Relaxed structures from a DFT study of the aqueous equilibrium [Bi(H2O)8]³⁺ + C2H4NO2⁻ ⇌ [Bi(C2H5NO2)(OH)(H2O)3]²⁺ + 4 H2O; ligand, in any protonation state: glycinate

They can include metastable forms and fragments. Learned potentials proposed many of the starting structures.

A dissolved species (1 Bi, 2 C, 14 H, 1 N and 7 O atoms, charge +2, singlet), relaxed in B3LYP-D4 in a continuum of water:
25
pbc="F F F"
Bi 1.532 -0.483 -0.404
N -3.928 0.233 1.676
C -3.095 -0.145 0.507
C -1.61 -0.099 0.841
O -0.851 -0.45 -0.118
O -1.254 0.266 1.978
H -3.792 -0.413 2.467
H -3.701 1.179 2.015
H -3.377 -1.158 0.19
H -3.309 0.553 -0.313
O 1.361 1.543 -0.985
O 3.166 -0.697 -2.414
O 3.746 0.466 0.394
O 0.277 -0.99 -2.555
O 1.37 0.158 1.975
H 4.358 0.636 -0.341
H 0.447 1.722 -1.262
H 1.783 1.021 2.144
H 0.563 -1.813 -2.984
H 3.206 0.131 -2.922
H 4.216 -0.151 0.98
H 4.081 -0.867 -2.138
H -4.928 0.22 1.433
H 0.387 0.273 2.128
H -0.648 -1.136 -2.292

A dissolved species (1 Bi, 2 C, 12 H, 1 N and 6 O atoms, charge +2, singlet), relaxed in B3LYP-D4 in a continuum of water:
22
pbc="F F F"
Bi -0.226 -1.51 -0.057
N -0.837 3.606 0.304
C -0.402 2.798 -0.862
C -0.333 1.324 -0.525
O 0.043 0.529 -1.435
O -0.642 0.921 0.626
H -0.185 3.516 1.096
H -1.768 3.322 0.64
H -1.114 2.954 -1.684
H 0.588 3.149 -1.184
O 0.472 -3.894 0.339
O 1.793 -1.23 0.497
O 0.677 -2.306 -2.246
O -0.565 -1.74 2.426
H -0.888 4.605 0.056
H 0.074 -4.252 1.151
H 1.433 -3.965 0.474
H 2.105 -0.358 0.202
H 0.283 -3.15 -2.527
H 0.487 -1.679 -2.965
H 0.247 -1.514 2.911
H -1.241 -1.127 2.761

A dissolved species (1 Bi, 2 C, 10 H, 1 N and 5 O atoms, charge +2, singlet), relaxed in B3LYP-D4 in a continuum of water:
19
pbc="F F F"
Bi 1.36 1.46 -1.317
N -1.221 -1.63 1.503
C -1.933 -0.928 0.406
C -1.026 -0.007 -0.387
O 0.199 0.079 0.02
O -1.47 0.608 -1.358
H -0.458 -2.224 1.149
H -0.807 -0.969 2.176
H -2.362 -1.68 -0.27
H -2.752 -0.339 0.841
O 1.912 -0.65 -2.433
O 3.044 1.112 -0.109
O 0.68 3.108 0.357
H -1.869 -2.238 2.024
H 1.192 -0.994 -2.99
H 2.121 -1.366 -1.806
H 2.845 0.516 0.633
H -0.26 3.351 0.29
H 0.804 2.79 1.269

A dissolved species (1 Bi, 2 C, 12 H, 1 N and 6 O atoms, charge +2, singlet), relaxed in B3LYP-D4 in a continuum of water:
22
pbc="F F F"
Bi 0.704 -0.908 -0.89
N -1.624 3.032 1.436
C -0.243 2.534 1.653
C 0.069 1.345 0.769
O 1.215 0.825 0.858
O -0.81 0.901 -0.021
H -1.769 3.347 0.466
H -1.826 3.829 2.055
H -0.136 2.244 2.707
H 0.462 3.349 1.439
O 1.158 -3.163 -1.992
O -0.023 -2.11 0.687
O -1.511 -1.387 -1.952
O 2.833 -1.662 0.126
H -0.993 -2.148 0.65
H -2.116 -0.629 -1.88
H 3.324 -2.257 -0.467
H 1.101 -3.127 -2.961
H 0.504 -3.831 -1.722
H -1.43 -1.563 -2.905
H -2.327 2.304 1.627
H 3.44 -0.927 0.319

A dissolved species (1 Bi, 2 C, 14 H, 1 N and 7 O atoms, charge +2, singlet), relaxed in B3LYP-D4 in a continuum of water:
25
pbc="F F F"
Bi 0.437 0.249 0.557
N -0.325 0.517 -1.715
C -1.199 -0.591 -2.128
C -1.811 -1.344 -0.949
O -1.29 -1.149 0.225
O -2.74 -2.127 -1.145
H -0.825 1.41 -1.752
H 0.483 0.602 -2.337
H -2.013 -0.238 -2.777
H -0.61 -1.326 -2.695
O 1.793 2.232 -0.475
O 1.145 -1.963 1.823
O 1.857 -1.243 -0.838
O -1.247 2.074 0.647
O -0.923 0.304 2.834
H 2.29 2.71 0.21
H 2.465 1.941 -1.115
H 1.459 -1.766 2.721
H 0.368 -2.532 1.949
H 2.558 -0.783 -1.331
H 2.309 -1.868 -0.246
H -0.886 2.95 0.426
H -1.543 2.132 1.573
H -1.431 -0.517 2.942
H -0.322 0.328 3.597

A dissolved species (1 Bi, 2 C, 12 H, 1 N and 6 O atoms, charge +2, singlet), relaxed in B3LYP-D4 in a continuum of water:
22
pbc="F F F"
Bi 0.928 -0.154 -0.329
N -1.429 -0.504 -0.298
C -2.003 -0.219 1.028
C -1.119 0.691 1.878
O 0.115 0.849 1.499
O -1.577 1.206 2.895
H -1.822 0.118 -1.011
H -1.634 -1.462 -0.595
H -2.109 -1.162 1.584
H -2.999 0.236 0.939
O 0.247 -0.944 -2.704
O 0.142 1.87 -1.392
O 2.677 1.622 0.389
O 0.703 -2.242 1.004
H 0.996 -0.882 -3.32
H -0.018 -1.88 -2.723
H 0.694 2.637 -1.157
H 0.152 1.822 -2.364
H 2.567 1.879 1.32
H 3.593 1.306 0.318
H 1.558 -2.685 1.14
H 0.337 -2.102 1.896

A dissolved species (1 Bi, 2 C, 10 H, 1 N and 5 O atoms, charge +2, singlet), relaxed in B3LYP-D4 in a continuum of water:
19
pbc="F F F"
Bi 0.698 -1.205 -0.11
N -0.804 0.582 0.048
C -0.156 1.829 0.499
C 1.211 1.605 1.145
O 1.756 2.529 1.743
O 1.754 0.432 0.995
H -1.252 0.71 -0.865
H -1.54 0.291 0.701
H -0.799 2.359 1.214
H 0.006 2.485 -0.369
O 1.126 0.062 -2.14
O -0.478 -1.665 1.971
O -1.362 -1.978 -1.27
H -0.442 -2.602 2.233
H 1.844 0.712 -2.037
H -1.333 -2.931 -1.466
H -0.107 -1.165 2.72
H 1.388 -0.507 -2.886
H -1.51 -1.542 -2.128

A dissolved species (1 Bi, 2 C, 10 H, 1 N and 5 O atoms, charge +2, singlet), relaxed in B3LYP-D4 in a continuum of water:
19
pbc="F F F"
Bi -1.356 1.075 -0.776
N 2.964 -1.103 0.596
C 2.46 -1.044 -0.798
C 1.118 -0.352 -0.889
O 0.603 0.133 0.174
O 0.545 -0.267 -1.996
H 3.077 -0.164 1.004
H 2.329 -1.63 1.212
H 3.19 -0.5 -1.413
H 2.37 -2.068 -1.184
O -2.343 -0.768 -0.559
O -3.765 1.764 -0.63
O -1.543 1.554 1.554
H 3.883 -1.568 0.63
H -1.705 -1.501 -0.516
H -3.895 2.687 -0.353
H -4.302 1.229 -0.02
H -1.162 0.862 2.124
H -2.467 1.662 1.842

A dissolved species (1 Bi, 2 C, 16 H, 1 N and 8 O atoms, charge +2, singlet), relaxed in B3LYP-D4 in a continuum of water:
28
pbc="F F F"
Bi 0.277 -0.194 -0.107
N -1.451 1.534 -0.148
C -2.561 1.214 0.759
C -2.153 0.271 1.891
O -1.039 -0.375 1.76
O -2.905 0.133 2.86
H -1.783 1.67 -1.106
H -0.992 2.405 0.132
H -3.001 2.121 1.197
H -3.351 0.698 0.192
O 1.932 -0.692 1.869
O 0.096 -2.804 0.184
O 1.391 1.88 0.709
O -1.596 -1.118 -1.502
O 2.806 -0.522 -1.289
O 0.703 1.125 -2.302
H 1.441 -1.025 2.639
H 2.543 -1.409 1.631
H 0.98 -3.201 0.249
H -0.331 -3.01 1.032
H 2.18 1.637 1.224
H 1.711 2.444 -0.017
H -1.691 -0.678 -2.364
H -1.43 -2.055 -1.702
H 3.011 -1.446 -1.506
H 3.534 -0.235 -0.715
H 1.575 0.763 -2.546
H 0.105 0.872 -3.025

A dissolved species (1 Bi, 2 C, 18 H, 1 N and 9 O atoms, charge +2, singlet), relaxed in B3LYP-D4 in a continuum of water:
31
pbc="F F F"
Bi 0.718 -0.421 -0.165
N -2.291 2.196 -0.63
C -3.14 1.346 0.241
C -2.286 0.346 1.016
O -1.043 0.624 1.129
O -2.832 -0.676 1.468
H -1.65 1.575 -1.209
H -1.697 2.826 -0.078
H -3.699 1.982 0.943
H -3.856 0.807 -0.391
O -0.696 0.291 -1.682
O 1.564 -0.246 2.496
O 0.976 -2.271 -1.921
O 1.269 2.053 0.111
O -0.794 -2.337 0.592
O 2.567 -2.367 0.602
O 2.577 0.202 -1.799
H -2.865 2.775 -1.254
H -0.365 0.173 -2.587
H 0.83 0.212 2.935
H 2.315 0.364 2.58
H 0.333 -2.141 -2.639
H 0.742 -3.129 -1.529
H 0.578 2.415 0.691
H 2.104 2.208 0.583
H -1.553 -1.937 1.081
H -0.32 -2.885 1.239
H 2.795 -2.077 1.5
H 3.398 -2.313 0.104
H 3.127 0.94 -1.487
H 3.193 -0.536 -1.94

A dissolved species (1 Bi, 2 C, 14 H, 1 N and 7 O atoms, charge +2, singlet), relaxed in B3LYP-D4 in a continuum of water:
25
pbc="F F F"
Bi 0.628 -1.138 -0.056
N -2.029 2.322 0.394
C -1.575 2.491 -1.01
C -0.26 1.761 -1.253
O 0.255 1.187 -0.232
O 0.21 1.737 -2.403
H -1.436 2.85 1.048
H -1.99 1.324 0.693
H -2.341 2.07 -1.676
H -1.471 3.562 -1.23
O -1.534 -0.439 1.333
O 2.037 -0.527 1.392
O 2.298 -2.919 -0.639
O 0.398 -2.99 1.687
O 1.974 -0.31 -1.985
H 2.191 0.43 1.319
H 1.452 0.46 -2.333
H -0.508 -3.341 1.731
H -1.322 -0.356 2.278
H 3.179 -2.562 -0.841
H -2.993 2.661 0.512
H 2.036 -0.954 -2.71
H 2.43 -3.528 0.108
H -2.217 -1.13 1.292
H 0.586 -2.661 2.582

A dissolved species (1 Bi, 2 C, 12 H, 1 N and 6 O atoms, charge +2, singlet), relaxed in B3LYP-D4 in a continuum of water:
22
pbc="F F F"
Bi -1.203 -1.392 0.067
N 2.939 1.17 -0.552
C 1.817 1.98 -1.091
C 0.472 1.286 -0.933
O -0.537 1.894 -1.328
O 0.502 0.122 -0.403
H 3.837 1.655 -0.689
H 3.005 0.254 -1.016
H 1.797 2.943 -0.564
H 2.004 2.166 -2.158
O -1.489 -0.431 1.924
O 0.725 -2.506 1.247
O -3.504 -2.174 0.75
O -2.578 0.29 -0.967
H -3.603 -2.234 1.715
H 1.401 -2.849 0.637
H -3.244 0.637 -0.348
H -0.723 0.129 2.138
H 2.832 0.993 0.457
H 1.201 -1.91 1.85
H -3.722 -3.059 0.412
H -1.929 1.036 -1.147

A dissolved species (1 Bi, 2 C, 14 H, 1 N and 7 O atoms, charge +2, singlet), relaxed in B3LYP-D4 in a continuum of water:
25
pbc="F F F"
Bi -0.475 -0.13 -0.566
N -0.051 0.973 1.537
C 1.174 0.469 2.176
C 2.116 -0.236 1.201
O 1.639 -0.575 0.042
O 3.269 -0.49 1.549
H 0.028 1.973 1.335
H -0.863 0.856 2.149
H 0.906 -0.273 2.942
H 1.728 1.279 2.671
O -0.186 -2.674 -1.2
O -2.65 1.224 0.006
O -1.259 -1.673 1.228
O 0.918 -0.106 -2.821
O 0.353 2.142 -1.16
H 0.413 -0.505 -3.548
H -1.387 -2.551 0.828
H -2.511 2.186 -0.02
H 0.758 -2.902 -1.239
H -0.349 2.814 -1.183
H -3.341 1.054 -0.654
H -0.522 -2.848 -2.095
H -2.115 -1.43 1.621
H 0.699 2.087 -2.069
H 1.709 -0.663 -2.73

A dissolved species (1 Bi, 2 C, 14 H, 1 N and 7 O atoms, charge +2, singlet), relaxed in B3LYP-D4 in a continuum of water:
25
pbc="F F F"
Bi 1.029 -0.971 -0.554
N -2.686 1.127 1.979
C -3.066 1.169 0.544
C -1.973 0.608 -0.357
O -0.952 0.126 0.231
O -2.168 0.661 -1.586
H -2.457 0.171 2.284
H -3.455 1.469 2.572
H -3.983 0.579 0.412
H -3.276 2.211 0.269
O 1.956 0.931 -0.531
O -0.031 -0.382 -2.701
O 3.361 -1.696 0.332
O 0.953 -0.852 1.983
O 2.715 -1.266 -2.429
H 2.362 -1.768 -3.183
H 1.374 1.569 -0.085
H -0.886 0.068 -2.426
H 3.844 -0.932 0.69
H 1.749 -0.448 2.368
H -1.861 1.712 2.173
H 0.487 0.283 -3.185
H 3.459 -1.792 -2.091
H 3.287 -2.317 1.076
H 0.218 -0.259 2.216

A dissolved species (1 Bi, 2 C, 12 H, 1 N and 6 O atoms, charge +2, singlet), relaxed in B3LYP-D4 in a continuum of water:
22
pbc="F F F"
Bi 1.152 -0.588 -0.758
N -3.406 1.308 0.77
C -2.097 1.996 0.655
C -1.01 1.053 0.185
O 0.158 1.523 0.048
O -1.275 -0.153 -0.054
H -4.132 1.958 1.102
H -3.72 0.929 -0.135
H -2.197 2.827 -0.056
H -1.827 2.406 1.638
O 3.216 -2.011 -1.039
O 1.569 -1.015 1.266
O 0.202 -2.914 -0.639
O 3.048 1.028 -0.643
H 1.338 -0.252 1.822
H -0.553 -2.961 -0.028
H 3.748 0.815 -1.284
H 3.428 -2.491 -0.221
H -3.367 0.52 1.433
H 3.099 -2.7 -1.716
H 2.772 1.937 -0.849
H -0.145 -3.215 -1.496

A dissolved species (1 Bi, 2 C, 12 H, 1 N and 6 O atoms, charge +2, singlet), relaxed in B3LYP-D4 in a continuum of water:
22
pbc="F F F"
Bi 0.617 -0.344 -0.75
N -0.009 1.93 -0.142
C -1.11 1.906 0.831
C -1.207 0.584 1.585
O -0.561 -0.444 1.099
O -1.901 0.498 2.593
H 0.821 2.378 0.258
H -0.264 2.464 -0.977
H -2.066 2.035 0.302
H -1.019 2.718 1.565
O -0.814 -2.416 -1.108
O 2.521 0.573 0.586
O -1.483 0.208 -1.986
O 1.777 -2.159 0.62
H -0.266 -3.187 -1.334
H -1.272 -2.664 -0.286
H 3.089 1.2 0.106
H 3.102 -0.16 0.855
H -1.388 0.911 -2.651
H -1.805 -0.573 -2.469
H 2.078 -2.889 0.052
H 1.161 -2.568 1.252

A dissolved species with 12 outer waters (1 Bi, 2 C, 36 H, 1 N and 18 O atoms, charge +2, singlet), relaxed in B3LYP-D4 in a continuum of water:
58
pbc="F F F"
Bi -0.801 -1.317 -0.265
N -2.004 3.503 -0.961
C -1.934 2.573 -2.109
C -1.68 1.149 -1.642
O -1.053 0.359 -2.394
O -2.081 0.817 -0.49
H -1.152 3.403 -0.374
H -2.817 3.307 -0.334
H -2.885 2.608 -2.66
H -1.128 2.891 -2.781
O 0.406 -3.125 0.78
O 0.834 0.012 0.15
O 0.571 -2.192 -2.171
O -1.502 -0.791 1.971
H -2.077 4.49 -1.292
H 0.019 -3.437 1.642
H 1.385 -2.996 0.956
H 1.5 -0.026 -0.575
H 1.04 -3.066 -2.06
H -0.013 -2.233 -2.971
H -0.867 -1.038 2.695
H -1.676 0.181 2.108
O 2.119 -4.352 -1.847
H 2.919 -3.83 -1.598
H 1.882 -4.845 -1.047
O 0.278 -1.367 3.93
H 1.072 -0.962 3.492
H 0.147 -0.889 4.763
O -1.846 1.861 2.4
H -1.076 2.214 1.882
H -1.684 2.109 3.323
O 2.616 -0.442 -1.959
H 1.88 -1.028 -2.266
H 2.787 0.183 -2.68
O -1.277 -1.817 -4.11
H -0.982 -1.637 -5.016
H -1.36 -0.938 -3.686
O 0.166 2.576 0.717
H 0.451 1.655 0.468
H 0.96 3.024 1.044
O 2.983 -2.81 1.365
H 2.924 -1.914 1.764
H 3.484 -2.698 0.526
O -0.45 -3.915 3.218
H -1.412 -3.992 3.311
H -0.219 -3.053 3.634
O -3.987 2.952 1.021
H -4.312 3.746 1.471
H -3.295 2.582 1.618
O 4.121 -2.573 -1.145
H 5.059 -2.596 -1.385
H 3.754 -1.731 -1.508
O 2.239 -0.362 2.385
H 2.752 0.432 2.596
H 1.713 -0.152 1.561
O -2.232 6.145 -1.987
H -1.402 6.649 -1.979
H -2.859 6.704 -1.502

A dissolved species with 12 outer waters (1 Bi, 2 C, 38 H, 1 N and 19 O atoms, charge +2, singlet), relaxed in B3LYP-D4 in a continuum of water:
61
pbc="F F F"
Bi 0.555 0.82 -0.066
N 0.069 0.915 -2.45
C -0.615 -0.3 -2.907
C -1.393 -0.974 -1.783
O -1.121 -0.629 -0.573
O -2.233 -1.844 -2.058
H -0.529 1.735 -2.581
H 0.92 1.08 -2.993
H -1.303 -0.092 -3.739
H 0.131 -1.027 -3.26
O 2.424 2.367 -0.989
O 1.056 -1.14 1.672
O 2.056 -0.791 -1.154
O -0.845 2.819 -0.487
O -1.156 1.053 1.971
H 3.04 2.541 -0.229
H 2.94 1.863 -1.665
H 0.896 -0.78 2.575
H 0.429 -1.905 1.595
H 2.645 -0.335 -1.809
H 2.666 -1.211 -0.493
H -0.322 3.496 -0.994
H -1.164 3.26 0.342
H -1.932 0.439 1.915
H -0.674 0.762 2.78
O -4.914 -4.833 0.369
H -4.872 -5.408 -0.412
H -5.823 -4.492 0.369
O -3.017 -2.829 0.392
H -3.701 -3.537 0.337
H -2.82 -2.535 -0.531
O -3.249 -0.707 2.069
H -4.153 -0.363 2.107
H -3.263 -1.456 1.418
O 3.541 0.712 -2.852
H 3.107 0.756 -3.741
H 4.485 0.558 -3.007
O -1.746 -2.055 4.03
H -2.4 -1.55 3.498
H -1.317 -2.622 3.353
O 4.033 2.746 1.155
H 3.623 2.362 1.946
H 4.182 3.677 1.384
O -0.683 -3.24 1.709
H -0.336 -4.132 1.559
H -1.52 -3.176 1.178
O -1.825 3.672 1.897
H -1.627 2.73 2.124
H -1.223 4.199 2.445
O 0.157 -0.145 4.063
H -0.523 -0.851 4.233
H 0.514 0.128 4.921
O 0.851 4.422 -1.84
H 0.731 4.391 -2.802
H 1.544 3.747 -1.641
O 3.502 -1.917 0.85
H 2.692 -1.671 1.362
H 4.203 -1.337 1.183
O 2.154 0.811 -5.188
H 1.435 0.159 -5.203
H 1.716 1.661 -5.355

A dissolved species with 12 outer waters (1 Bi, 2 C, 40 H, 1 N and 20 O atoms, charge +2, singlet), relaxed in B3LYP-D4 in a continuum of water:
64
pbc="F F F"
Bi 0.545 0.375 -0.477
N 1.385 2.575 0.289
C 1.733 3.469 -0.822
C 1.01 3.101 -2.116
O 0.47 1.945 -2.193
O 0.994 3.918 -3.057
H 0.628 2.963 0.856
H 2.181 2.43 0.914
H 1.517 4.521 -0.584
H 2.809 3.389 -1.032
O -0.907 1.117 1.374
O -0.664 -1.934 0.213
O -1.86 0.631 -1.293
O 1.879 -0.334 1.666
O 2.962 0.453 -1.157
O 0.494 -1.001 -2.755
H -0.662 0.758 2.266
H -1.877 0.932 1.302
H -0.343 -2.134 1.127
H -0.335 -2.64 -0.388
H -2.412 -0.092 -0.951
H -1.862 0.538 -2.279
H 2.769 -0.669 1.4
H 1.414 -1.1 2.054
H 3.07 0.186 -2.106
H 3.52 -0.155 -0.623
H 0.297 -1.944 -2.555
H -0.259 -0.641 -3.283
O -0.012 -2.262 2.858
H -0.803 -2.836 2.995
H -0.243 -1.416 3.308
O 4.298 -1.13 0.67
H 4.447 -2.078 0.524
H 5.119 -0.796 1.065
O -0.65 2.765 -5.005
H -0.137 2.682 -5.823
H -0.031 3.182 -4.354
O -1.537 0.384 -3.985
H -1.217 1.233 -4.392
H -2.216 0.033 -4.579
O -0.504 0.215 3.903
H -1.357 0.582 4.235
H 0.231 0.822 4.131
O 1.927 1.566 3.729
H 1.989 0.961 2.955
H 1.833 2.451 3.346
O -3.281 -2.081 0.848
H -2.359 -2.049 0.479
H -3.839 -2.455 0.15
O 2.893 -0.252 -3.771
H 3.444 -0.999 -4.052
H 2.011 -0.641 -3.552
O -3.114 0.929 4.33
H -3.344 1.846 4.543
H -3.359 0.817 3.382
O -3.552 0.508 1.603
H -3.583 -0.436 1.303
H -4.242 0.972 1.106
O -2.443 -3.585 3.054
H -2.463 -4.533 2.853
H -2.854 -3.148 2.273
O 0.114 -3.596 -1.853
H -0.579 -4.171 -2.216
H 0.918 -4.138 -1.849
